Relaxed point defects in Sn5ZrZnO13 (C2/m)

Each is one defect in a periodic cell, named by the atoms that it adds and removes. Nearby atoms may have rearranged, and its site needn't be the most stable one. Unless it was free, the lattice is the bulk crystal's, which may come from another functional.

Sn in place of one O atom (O77Sn31Zn6Zr6, charge +3, atomic moments summing to 0.8 μB), loosely relaxed in r2SCAN:
120
Lattice="0 9.6417 0 -12.7446 4.8209 0.1608 3.8573 4.8209 12.2535" pbc="T T T"
Sn -5.861 9.643 0.186
O -8.973 6.44 0.441
O -8.789 9.641 0.372
O -8.973 12.844 0.441
O -1.911 9.639 0.816
O -1.799 3.181 1.001
O -1.799 6.459 1.001
Zn -8.437 4.821 1.24
O -12.109 6.399 1.268
O -12.082 9.64 1.304
O -12.109 12.88 1.267
Zn -8.566 8.029 1.37
Zn -8.564 11.253 1.369
Sn -3.008 4.82 1.497
Sn -3.025 8 1.609
Sn -3.024 11.281 1.608
O -6.644 8.14 2.021
O -6.642 11.145 2.018
O -4.179 3.229 2.149
O -6.687 4.822 2.059
O -4.18 6.411 2.149
O -4.285 9.641 2.082
O -9.916 8.065 2.893
O -9.916 11.217 2.892
O -9.887 14.463 2.853
Sn -5.974 6.421 3.132
Sn -5.972 12.864 3.133
Zr -11.253 6.416 3.164
Zr -11.35 9.642 3.243
Zr -11.251 12.867 3.163
O -2.083 4.821 3.381
O -2.111 8.068 3.425
Sn -5.982 9.644 3.356
O -2.11 11.214 3.424
O 0.301 3.168 3.609
O 0.301 6.474 3.609
O 0.324 9.641 3.612
O -7.746 6.473 4.174
O -7.746 12.812 4.172
O -5.336 4.822 4.31
O -5.287 7.998 4.318
O -7.765 9.642 4.307
O -5.287 11.287 4.321
Sn -1.522 3.215 4.559
Sn -1.522 6.426 4.56
Sn -1.477 9.641 4.612
Sn -8.859 14.463 4.796
Sn -8.939 8.03 4.874
Sn -8.939 11.255 4.874
O -10.181 6.403 5.051
O -10.223 9.642 5.09
O -10.181 12.881 5.05
O -3.25 6.418 5.619
O -3.269 9.643 5.581
O -3.25 12.867 5.618
O -0.792 4.82 5.676
O -0.84 8.019 5.728
O -0.84 11.263 5.727
Sn -4.466 4.821 6.148
Sn -4.417 8.031 6.179
Sn -4.415 11.255 6.184
O -8.002 14.464 6.632
O -8.132 8.023 6.736
O -5.634 9.643 6.665
O -8.13 11.262 6.735
O -5.602 6.44 6.754
O -5.602 12.845 6.754
O 1.279 6.432 7.295
O 1.282 12.85 7.293
O 1.249 9.64 7.37
Sn -0.004 4.819 7.548
Sn -0.031 8.032 7.594
Sn -0.03 11.25 7.592
Sn -7.294 9.643 7.805
Sn -7.341 12.876 7.81
Sn -7.341 16.05 7.81
O -3.593 8.075 8.037
O -3.589 11.217 8.042
O -3.569 14.465 8.044
O -1.155 6.391 8.221
O -1.178 9.641 8.209
O -1.152 12.889 8.219
O -9.111 9.643 8.76
O -9.183 12.961 8.767
O -9.182 15.963 8.768
O -6.728 14.463 8.948
Zr 2.52 6.466 9.014
O -6.759 8.021 8.954
O -6.76 11.263 8.953
Zr 2.522 12.819 9.01
Sn -3.009 6.48 9.151
Sn -3.002 12.811 9.164
Sn -2.947 9.643 9.275
Zr 2.289 9.641 9.267
O 1.142 4.819 9.436
O 1.008 7.961 9.532
O 1.01 11.321 9.53
O -4.739 9.641 10.247
O -4.742 12.864 10.237
O -4.737 16.058 10.237
O -2.231 8.001 10.309
O -2.229 11.276 10.313
Sn -5.893 8.029 10.857
Sn -5.895 11.252 10.857
Sn -5.912 14.461 10.864
O 3.101 6.416 11.044
O 3.103 12.863 11.042
Zn -0.443 7.997 11.078
O 3.119 9.64 11.14
Zn -0.44 11.284 11.077
O -7.148 9.64 11.295
O -7.159 12.859 11.346
Zn 0.76 14.458 11.265
O -7.157 16.065 11.345
O 0.045 9.64 11.917
O -0.211 6.316 12.073
O -0.212 12.962 12.074
Sn 3.836 8.023 12.228
Sn 3.836 11.257 12.227
Sn -8.874 9.64 12.33

Sn in place of one O atom (O77Sn31Zn6Zr6, charge +5, atomic moments summing to 0.8 μB), loosely relaxed in r2SCAN:
120
Lattice="0 9.6417 0 -12.7446 4.8209 0.1608 3.8573 4.8209 12.2535" pbc="T T T"
O -8.48 9.641 0.291
O -8.933 6.452 0.435
Sn -5.865 9.644 0.435
O -8.932 12.829 0.436
O -1.966 9.643 0.78
O -1.829 3.168 0.974
O -1.828 6.475 0.974
Zn -8.459 4.82 1.246
O -12.122 6.398 1.276
O -12.094 9.64 1.328
O -12.122 12.883 1.276
Zn -8.581 8.033 1.386
Zn -8.582 11.247 1.387
Sn -3.011 4.822 1.49
Sn -3.033 8.005 1.63
Sn -3.034 11.281 1.63
O -6.686 4.821 2.043
O -6.618 8.21 1.986
O -6.619 11.074 1.986
O -4.306 9.642 2.127
O -4.185 3.229 2.151
O -4.186 6.415 2.15
O -9.928 8.08 2.885
O -9.929 11.203 2.886
O -9.894 14.462 2.85
Sn -5.975 6.41 3.115
Sn -5.975 12.875 3.115
Zr -11.259 6.412 3.174
Zr -11.26 12.87 3.174
Zr -11.375 9.641 3.279
O -2.087 4.82 3.39
O -2.115 8.064 3.442
O -2.115 11.219 3.441
Sn -5.98 9.641 3.456
O 0.295 3.155 3.64
O 0.295 6.484 3.641
O 0.317 9.641 3.633
O -7.753 6.488 4.131
O -7.752 12.794 4.131
O -5.348 4.821 4.32
O -5.303 7.962 4.322
O -7.787 9.642 4.305
O -5.303 11.322 4.321
Sn -1.527 3.215 4.586
Sn -1.527 6.425 4.586
Sn -1.478 9.641 4.637
Sn -8.847 14.462 4.781
Sn -8.956 8.028 4.884
Sn -8.956 11.256 4.885
O -10.173 6.396 5.053
O -10.231 9.641 5.111
O -10.174 12.887 5.053
O -3.31 9.641 5.532
O -0.808 4.82 5.708
O -3.25 6.408 5.671
O -3.25 12.874 5.67
O -0.875 8.02 5.773
O -0.874 11.262 5.772
Sn -4.476 4.82 6.163
Sn -4.435 8.033 6.167
Sn -4.435 11.248 6.166
O -5.674 9.641 6.618
O -7.976 14.463 6.618
O -8.113 8.015 6.732
O -8.114 11.268 6.733
O -5.571 6.431 6.818
O -5.571 12.85 6.817
O 1.247 6.435 7.318
O 1.247 12.847 7.319
O 1.231 9.641 7.399
Sn -0.014 4.82 7.578
Sn -0.04 8.031 7.629
Sn -0.041 11.251 7.629
Sn -7.304 9.641 7.817
Sn -7.355 12.878 7.822
Sn -7.356 16.047 7.822
O -3.613 8.15 8.011
O -3.613 11.132 8.011
O -3.527 14.462 8.144
O -1.181 6.38 8.287
O -1.184 9.641 8.26
O -1.18 12.903 8.288
O -9.129 9.641 8.748
O -9.198 12.964 8.774
O -9.198 15.962 8.775
Zr 2.51 6.463 9.035
O -6.764 8.017 8.974
O -6.765 11.266 8.974
Zr 2.508 12.821 9.038
O -6.729 14.462 8.963
Sn -3.055 6.564 9.067
Sn -3.055 12.718 9.067
Sn -2.94 9.641 9.327
Zr 2.276 9.642 9.29
O 1.131 4.822 9.465
O 0.993 7.954 9.566
O 0.992 11.33 9.566
O -4.696 12.863 10.222
O -4.695 16.061 10.224
O -2.26 7.972 10.314
O -4.738 9.641 10.258
O -2.259 11.312 10.314
Sn -5.851 14.462 10.847
Sn -5.889 8.03 10.873
Sn -5.89 11.251 10.873
O 3.126 6.427 11.048
O 3.126 12.854 11.049
Zn -0.471 7.992 11.099
Zn -0.471 11.303 11.101
O 3.137 9.641 11.153
O -7.136 9.64 11.321
Zn 0.693 14.471 11.279
O -7.091 12.89 11.405
O -7.091 16.034 11.405
O -0.003 9.646 11.928
O -0.361 13.02 12.112
O -0.363 15.916 12.113
Sn 3.847 8.028 12.238
Sn 3.847 11.253 12.238
Sn -8.881 9.641 12.331

Sn in place of one O atom (O77Sn31Zn6Zr6, charge -1, atomic moments summing to 0.8 μB), loosely relaxed in r2SCAN:
120
Lattice="0 9.6417 0 -12.7446 4.8209 0.1608 3.8573 4.8209 12.2535" pbc="T T T"
Sn -0.036 9.642 0
O -8.932 6.426 0.408
O -8.935 12.854 0.41
O -9.228 9.639 0.628
O -1.787 3.193 1.009
O -1.785 6.446 1.012
O -12.097 9.641 1.141
O -1.758 9.641 1.059
Zn -8.344 8.015 1.232
Zn -8.338 11.261 1.223
Zn -8.429 4.819 1.292
O -12.045 6.433 1.279
O -12.043 12.854 1.268
Sn -3.053 4.819 1.458
Sn -2.999 8.037 1.539
Sn -3.001 11.244 1.534
O -4.17 3.187 2.125
O -6.656 4.82 2.076
O -4.17 6.451 2.126
O -6.642 8.055 2.107
O -6.64 11.226 2.104
O -4.104 9.641 2.225
Zr -10.951 9.647 2.756
O -9.677 7.978 2.868
O -9.664 11.304 2.863
O -9.812 14.471 2.877
Sn -5.908 6.425 3.143
Sn -5.907 12.857 3.142
Zr -11.254 6.443 3.198
Sn -5.876 9.64 3.198
Zr -11.239 12.852 3.18
O -2.201 4.816 3.264
O 0.552 3.342 3.426
O 0.566 6.314 3.385
O -2.046 8.024 3.417
O -2.047 11.258 3.413
O 0.372 9.64 3.606
O -5.266 4.82 4.301
O -7.624 6.375 4.278
O -7.623 9.64 4.27
O -7.623 12.913 4.276
O -5.281 8.016 4.363
O -5.288 11.263 4.365
Sn -1.476 3.287 4.498
Sn -1.446 6.354 4.499
Sn -1.515 9.642 4.597
Sn -8.738 7.988 4.779
Sn -8.732 11.297 4.775
Sn -8.872 14.464 4.826
O -10.119 6.456 5.048
O -10.004 9.645 5.012
O -10.117 12.828 5.04
O -3.316 6.414 5.724
O -0.777 8.095 5.72
O -3.276 9.642 5.687
O -0.781 11.209 5.714
O -3.328 12.857 5.713
Sn 1.039 4.856 6.07
Sn -4.564 14.462 6.194
Sn -4.461 8.024 6.259
Sn -4.47 11.254 6.262
O -8.086 8.029 6.695
O -8.083 11.255 6.693
O -8.145 14.463 6.729
O -5.697 6.415 6.825
O -5.664 9.638 6.792
O -5.699 12.868 6.826
Sn -1.51 4.792 7.239
O 1.381 6.589 7.324
O 1.367 12.719 7.313
O 1.22 9.645 7.365
Sn -0.076 8.037 7.61
Sn -0.071 11.251 7.605
Sn -7.42 9.642 7.846
Sn -7.446 12.858 7.876
Sn -7.445 16.068 7.875
O -3.522 14.453 8.107
O -3.698 8.023 8.176
O -1.243 9.644 8.24
O -3.697 11.258 8.178
O -1.263 6.557 8.405
O -1.255 12.705 8.446
O -9.294 9.646 8.696
O -9.233 12.856 8.849
O -9.235 16.074 8.845
O -6.825 8.038 8.991
O -6.823 11.245 8.99
O -6.812 14.463 9.008
Zr 2.234 6.393 9.212
Zr 2.345 9.645 9.158
Zr 2.231 12.897 9.201
Sn -3.011 9.639 9.304
Sn -3.03 6.485 9.441
O 0.931 8.042 9.547
O 0.937 11.245 9.546
Sn -3.032 12.787 9.457
O 1.064 4.824 9.703
O -4.831 9.64 10.243
O -4.826 12.898 10.354
O -2.322 14.461 10.439
O -4.823 16.025 10.352
O -2.349 8.087 10.489
O -2.357 11.183 10.506
Sn -5.965 8.047 10.881
Sn -5.966 11.235 10.881
Sn -6.034 14.462 10.942
O 3.129 6.404 11.103
Zn -0.498 8.011 11.107
O 3.068 9.642 11.094
Zn -0.498 11.272 11.106
O 3.128 12.882 11.097
Zn -0.451 14.458 11.057
O -7.227 12.831 11.329
O -7.226 16.093 11.33
O -7.198 9.642 11.351
O -0.021 9.641 11.93
O -0.036 6.412 12.002
O -0.035 12.867 12.007
Sn 3.766 8.007 12.192
Sn 3.763 11.278 12.188

Sn in place of one Zn atom (O78Sn31Zn5Zr6, charge +2), loosely relaxed in r2SCAN:
120
Lattice="0 9.6417 0 -12.7446 4.8209 0.1608 3.8573 4.8209 12.2535" pbc="T T T"
Sn -12.731 14.464 0.185
O -8.822 6.471 0.388
O -8.942 9.64 0.426
O -8.824 12.811 0.388
O -1.716 3.215 1.079
O -1.716 6.429 1.079
O -1.713 9.643 1.091
Sn -8.486 4.82 1.332
O -12.005 6.431 1.316
Zn -8.389 8.105 1.344
O -12.009 9.642 1.264
Zn -8.388 11.175 1.342
O -12.005 12.852 1.315
Sn -2.972 4.822 1.543
Sn -2.974 8.036 1.545
Sn -2.974 11.25 1.545
O -6.658 4.82 2.062
O -6.632 8.022 2.115
O -6.632 11.261 2.114
O -4.13 3.217 2.19
O -4.13 6.426 2.189
O -4.115 9.643 2.198
O -9.85 14.462 2.813
O -9.875 7.996 2.857
O -9.875 11.286 2.857
Sn -5.874 6.459 3.222
Zr -11.217 9.641 3.153
Sn -5.9 9.641 3.18
Sn -5.874 12.823 3.222
Zr -11.356 6.467 3.271
Zr -11.356 12.815 3.271
O -2.127 4.82 3.448
O -2.08 8.031 3.437
O -2.08 11.251 3.437
O 0.317 3.266 3.619
O 0.317 6.374 3.619
O 0.328 9.641 3.643
O -7.725 6.401 4.164
O -7.707 9.641 4.196
O -7.725 12.881 4.163
O -5.313 4.82 4.342
O -5.289 8.051 4.379
O -5.289 11.232 4.379
Sn -1.541 3.223 4.595
Sn -1.541 6.418 4.594
Sn -1.547 9.641 4.601
Sn -8.86 8.029 4.793
Sn -8.861 11.253 4.792
Sn -8.869 14.462 4.862
O -10.16 6.411 5.041
O -10.142 9.641 5.026
O -10.16 12.872 5.041
O -0.832 4.82 5.718
O -3.283 6.431 5.653
O -0.784 8.028 5.687
O -3.266 9.642 5.679
O -0.783 11.254 5.687
O -3.284 12.852 5.653
Sn -4.459 8.037 6.247
Sn -4.46 11.246 6.247
Sn -4.456 14.463 6.232
O -8.09 8.017 6.663
O -8.091 11.267 6.663
O -8.091 14.463 6.707
O -5.661 6.423 6.768
O -5.66 9.641 6.776
O -5.661 12.861 6.767
O 1.264 6.424 7.344
O 1.268 9.641 7.336
O 1.264 12.858 7.344
Sn -0.031 4.82 7.586
Sn -0.023 8.033 7.578
Sn -0.023 11.249 7.578
Sn -7.43 9.643 7.779
Sn -7.397 12.856 7.834
Sn -7.397 16.07 7.834
O -1.199 6.433 8.148
O -3.636 8.037 8.105
O -1.197 9.641 8.131
O -3.636 11.246 8.106
O -1.199 12.85 8.148
O -3.621 14.462 8.09
O -9.241 9.642 8.762
O -9.229 12.847 8.782
O -9.229 16.079 8.782
O -6.822 8.056 8.951
O -6.822 11.228 8.952
O -6.812 14.463 8.986
Zr 2.339 6.425 9.216
Sn -2.938 9.642 9.245
Zr 2.355 9.642 9.2
Zr 2.339 12.858 9.216
Sn -2.947 6.427 9.251
Sn -2.947 12.856 9.251
O 0.973 4.821 9.537
O 0.981 8.038 9.53
O 0.981 11.246 9.53
O -4.752 12.853 10.245
O -4.752 16.073 10.245
O -2.22 8.038 10.315
O -4.725 9.641 10.301
O -2.22 11.246 10.315
O -2.227 14.463 10.316
Sn -5.915 8.025 10.787
Sn -5.914 11.258 10.788
Sn -5.903 14.462 10.861
O 3.187 6.412 11.117
Zn -0.464 8.037 11.137
O 3.167 9.642 11.108
Zn -0.464 11.253 11.138
O 3.187 12.873 11.117
Zn -0.481 14.467 11.151
O -7.127 12.833 11.357
O -7.128 16.091 11.357
O -7.061 9.642 11.452
O 0.054 6.431 11.993
O 0.03 9.645 12.003
O 0.053 12.859 11.992
Sn -8.883 12.851 12.406
Sn -8.883 16.075 12.406

Zn in place of one Zr atom (O156Sn60Zn13Zr11, charge -2), loosely relaxed in r2SCAN:
240
Lattice="12.7446 -8.0348 -0.1608 3.8573 -8.0348 12.2535 -12.7446 -11.2487 0.1608" pbc="T T T"
Sn 12.736 -8.034 -0.153
Sn -0.005 -16.057 0.011
Sn -0.008 -6.441 0.01
Sn -0.011 -3.216 0.007
Sn 0.027 -12.827 0.075
Sn 0.026 -9.672 0.075
O 3.841 -14.457 0.244
O 3.908 -11.246 0.213
O 3.84 -8.038 0.241
O 3.818 -4.824 0.254
O -8.931 -12.856 0.418
O -8.926 -9.638 0.417
O 11 -8.036 0.915
O 0.702 -17.677 1.136
O -1.747 -16.073 1.073
Zn 4.304 -16.059 1.135
O 0.717 -14.478 1.139
O -1.756 -12.863 1.077
O -1.757 -9.636 1.077
O 0.716 -8.02 1.139
O -1.748 -6.427 1.073
Zn 4.305 -6.436 1.133
O 0.7 -4.822 1.136
O -1.745 -3.213 1.075
O 0.703 -1.608 1.139
Zn 4.26 -12.842 1.181
O 0.715 -11.25 1.174
Zn 4.262 -9.65 1.18
Zn -8.432 -14.465 1.284
Zn -8.432 -11.246 1.286
Sn 9.741 -9.642 1.397
Sn -3.001 -17.677 1.558
Sn -3.001 -14.463 1.558
Sn -2.995 -11.25 1.558
Sn -3.005 -8.036 1.558
Sn -3.004 -4.823 1.557
O 6.074 -12.856 1.946
O 6.076 -9.641 1.946
O 8.605 -11.248 2.031
O 8.601 -8.034 2.033
O 6.066 -6.432 1.956
O -6.681 -14.467 2.116
O -6.683 -11.25 2.118
O -6.682 -8.033 2.118
O -4.151 -16.073 2.185
O -4.159 -12.858 2.179
O -4.16 -9.643 2.179
O -4.152 -6.427 2.186
O 2.866 -19.282 2.729
O 2.878 -16.076 2.733
O 2.943 -12.916 2.728
O 2.943 -9.582 2.728
O 2.877 -6.423 2.732
O 2.866 -3.218 2.729
Sn 6.792 -14.454 3.022
Sn 6.798 -11.249 3.013
Sn 6.793 -8.045 3.023
Zr 1.492 -17.629 3.056
Zr 1.49 -14.348 3.066
Zn 1.461 -11.251 3.099
Zr 1.487 -8.153 3.065
Zr 1.49 -4.87 3.054
Sn -5.945 -16.076 3.181
Zr -11.254 -12.856 3.216
Sn -5.943 -12.857 3.179
Sn -5.945 -9.638 3.18
O 10.651 -12.857 3.278
O 10.655 -9.642 3.278
O -2.095 -17.677 3.441
O -2.132 -14.471 3.45
O -2.131 -8.031 3.449
O -2.154 -11.251 3.454
O 0.337 -19.277 3.632
O 0.333 -16.052 3.635
O 0.296 -12.881 3.641
O 0.296 -9.62 3.641
O 0.333 -6.447 3.634
O 0.338 -3.222 3.632
O 5.036 -17.672 4.104
O 5.047 -14.45 4.13
O 5.073 -11.248 4.126
O 5.048 -8.047 4.13
O 7.451 -16.067 4.186
O 7.474 -12.854 4.181
O 7.477 -9.643 4.181
O -5.29 -17.681 4.348
O -7.708 -16.077 4.266
O -5.3 -14.467 4.349
O -7.71 -12.858 4.26
O -5.303 -11.25 4.35
Sn 11.24 -11.251 4.42
Sn -1.504 -19.282 4.583
Sn -1.502 -16.064 4.58
Sn -1.494 -12.85 4.567
Sn 3.827 -12.825 4.645
Sn -1.495 -9.652 4.566
Sn 3.827 -9.672 4.644
Sn -1.503 -6.437 4.577
Sn 3.871 -19.28 4.667
Sn 3.866 -16.051 4.663
Sn 3.864 -6.448 4.662
Sn -8.875 -14.469 4.828
O 2.581 -20.891 4.917
O 2.583 -17.678 4.92
O 2.571 -14.475 4.938
O 2.566 -11.249 4.931
O 2.57 -8.024 4.938
O 2.582 -4.821 4.921
O 9.494 -14.457 5.486
O 9.499 -11.248 5.489
O -3.249 -19.284 5.649
O -3.256 -16.078 5.642
O -3.254 -12.861 5.635
O 11.939 -12.857 5.556
O -3.253 -9.639 5.636
O -0.802 -20.892 5.717
O -0.807 -17.677 5.719
O -0.835 -14.47 5.735
O -0.855 -11.251 5.744
O -0.835 -8.032 5.733
Sn 8.304 -16.07 6.038
Sn 8.297 -12.856 6.041
Sn 8.298 -9.643 6.042
Sn -4.448 -17.678 6.206
Sn -4.44 -14.463 6.201
Sn -4.435 -11.25 6.197
O 4.657 -19.284 6.544
O 4.653 -16.075 6.545
O 4.644 -12.858 6.539
O 4.645 -9.64 6.537
O 4.648 -6.423 6.547
O 7.112 -17.678 6.614
O 7.112 -14.464 6.617
O 7.113 -11.248 6.617
O 7.111 -8.036 6.616
O -8.091 -14.461 6.706
O -5.637 -16.069 6.775
O -5.634 -12.856 6.774
O 1.264 -22.497 7.361
O 1.264 -19.285 7.359
O 1.262 -16.072 7.364
O 1.257 -12.86 7.358
Sn 12.715 -12.851 7.431
O 1.256 -9.639 7.357
O 1.258 -6.426 7.356
Sn -0.024 -20.889 7.595
Sn -0.024 -17.679 7.595
Sn -0.033 -14.469 7.593
Sn -0.034 -11.25 7.585
Sn 5.349 -11.248 7.649
Sn -0.038 -8.034 7.591
Sn 5.364 -20.889 7.676
Sn 5.365 -17.674 7.675
Sn 5.354 -14.457 7.659
Sn 5.353 -8.041 7.657
Sn -7.386 -16.072 7.833
O 9.146 -16.066 7.9
O 9.138 -12.852 7.905
O 9.137 -9.641 7.907
O 11.553 -14.456 8.017
O 11.55 -11.246 8.01
O -3.608 -17.679 8.069
O -3.6 -14.468 8.063
O -3.597 -11.25 8.059
O -1.194 -19.285 8.17
O -1.192 -16.078 8.179
O -1.188 -12.86 8.184
O -1.19 -9.641 8.184
O 3.511 -24.099 8.636
O 3.511 -20.891 8.629
O 3.512 -17.679 8.63
O 3.511 -14.468 8.636
O 3.51 -11.248 8.631
O 3.51 -8.034 8.63
O 5.934 -19.283 8.821
O 5.934 -16.061 8.817
O 5.934 -12.849 8.815
O 5.934 -9.645 8.816
O -6.809 -17.685 8.977
O -6.809 -14.467 8.979
Sn 9.773 -17.676 9.078
Sn 9.772 -14.461 9.078
Zr 15.099 -14.462 9.051
Sn 9.773 -11.247 9.08
Zr 2.361 -22.49 9.241
Sn -2.97 -19.284 9.243
Zr 2.367 -19.283 9.242
Sn -2.97 -16.071 9.243
Zr 2.361 -16.075 9.238
Sn -2.97 -12.856 9.239
Zr 2.354 -12.858 9.207
Zr 2.35 -9.642 9.207
O 0.977 -24.101 9.543
O 0.975 -20.889 9.545
O 0.976 -17.682 9.546
O 0.978 -14.466 9.544
O 0.976 -11.249 9.538
O 0.974 -8.031 9.54
O 7.97 -20.892 10.034
O 7.969 -17.674 10.033
O 10.51 -19.283 10.142
O 10.508 -16.067 10.144
O 7.974 -14.461 10.056
O 10.506 -12.854 10.146
O 7.977 -11.248 10.066
O -4.768 -19.284 10.226
O -4.77 -16.071 10.217
O -2.237 -20.891 10.309
O -2.238 -17.679 10.311
O -2.237 -14.464 10.307
Sn 6.837 -22.492 10.708
Sn 6.841 -19.283 10.714
Sn 6.835 -16.073 10.706
Sn 6.831 -12.858 10.701
Sn 6.831 -9.643 10.701
Sn -5.91 -17.675 10.865
Zn 12.255 -16.069 10.978
Zn 12.256 -12.856 10.98
O 3.135 -25.707 11.125
O 3.145 -22.475 11.14
Zn -0.486 -20.889 11.147
O 3.139 -19.285 11.136
Zn -0.487 -17.674 11.147
O 3.145 -16.094 11.14
Zn -0.489 -14.457 11.142
O 3.134 -12.86 11.123
Zn -0.488 -11.245 11.138
O 3.134 -9.641 11.123
O 5.576 -24.106 11.174
O 5.585 -20.89 11.181
O 5.584 -17.677 11.181
O 5.575 -14.461 11.175
O 5.576 -11.249 11.182
O -7.168 -19.284 11.341
O 12.767 -17.674 11.836
O 12.762 -14.463 11.839
O 0.012 -22.501 12.001
O 0.015 -19.282 12.003
O 0.013 -16.064 12
O 0.02 -12.85 11.998
